AgAl2AsTe2 (I-4m2)

This crystal was built from AgIn2AsTe2 (I-4m2; itself a constructed crystal) by replacing In by Al.

We optimised the atoms and lattice with plane-wave r2SCAN in VASP, keeping the symmetry. We then ran the hybrid HSE06 (VASP) on the result. For comparison we relaxed it with PBEsol (VASP).

Computing times, on virtual CPUs of a shared AMD EPYC server
Method | k-points | One run
r2SCAN (VASP) | 6×6×6 | 2 min on 1 CPU
PBEsol (VASP) | 6×6×6 | 42 s on 1 CPU
HLE17 (VASP) | 6×6×6 | 4 min on 1 CPU
HSE06 (VASP) | 3×3×3 | 3.7 min on 1 CPU
sX-LDA (VASP) | 3×3×3 | 7.5 min on 1 CPU
One run is the wall time to compute the 6-atom cell from scratch, at fixed geometry with those k-points, plus any analysis of its bands, orbitals and charges, which differs between methods.

Spin-orbit coupling is left out of the properties listed below, though the crystal holds Te. For the thermal conductivity, force constants were fitted to randomly displaced supercells, with k-meshes of their own, for the phonons' Boltzmann equation with three-phonon, four-phonon and isotope scattering. The crystal is perfect, ordered and at its 0 K volume, and conduction and scattering by electrons are left out. With r2SCAN or PBEsol, half of about 90 measured crystals came within a fifth and nine in ten within a factor of 2, not counting the softest and most anharmonic, for which no value is given. Where no program gave Born charges under r2SCAN, PBEsol's were used, which in eleven tests changed a value by up to 4%. A learned potential lacks long-range dipole forces, and is typically 10 to 25% from DFT.

The crystal is tetragonal (I-4m2). Its primitive cell in POSCAR format:
AgAl2AsTe2
1.0
0 -4.1915 0
-4.1915 0 0
2.0958 -2.0958 -9.5231
As Ag Al Te
1 1 2 2
Direct
0.25 0.25 0.5
0 0 0
0.3215 0.6785 0.357
0.6785 0.3215 0.643
0.5952 0.9048 0.8096
0.9048 0.5952 0.1904

Property | r2SCAN | HSE06 | PBEsol
Band gap (eV) | 1.25 | 1.67 | 0.76
Formation energy (eV/atom) | −0.464 | n/a | −0.308
Volume per atom (Å³) | 27.88 | n/a | 27.45
Mean lattice thermal conductivity at 300 K (W/(m K)) | 3.01 | n/a | n/a

In r2SCAN the gap is direct; the valence edge is mainly Te p and Ag d.

At 0 K, r2SCAN finds no imaginary vibration at the zone centre.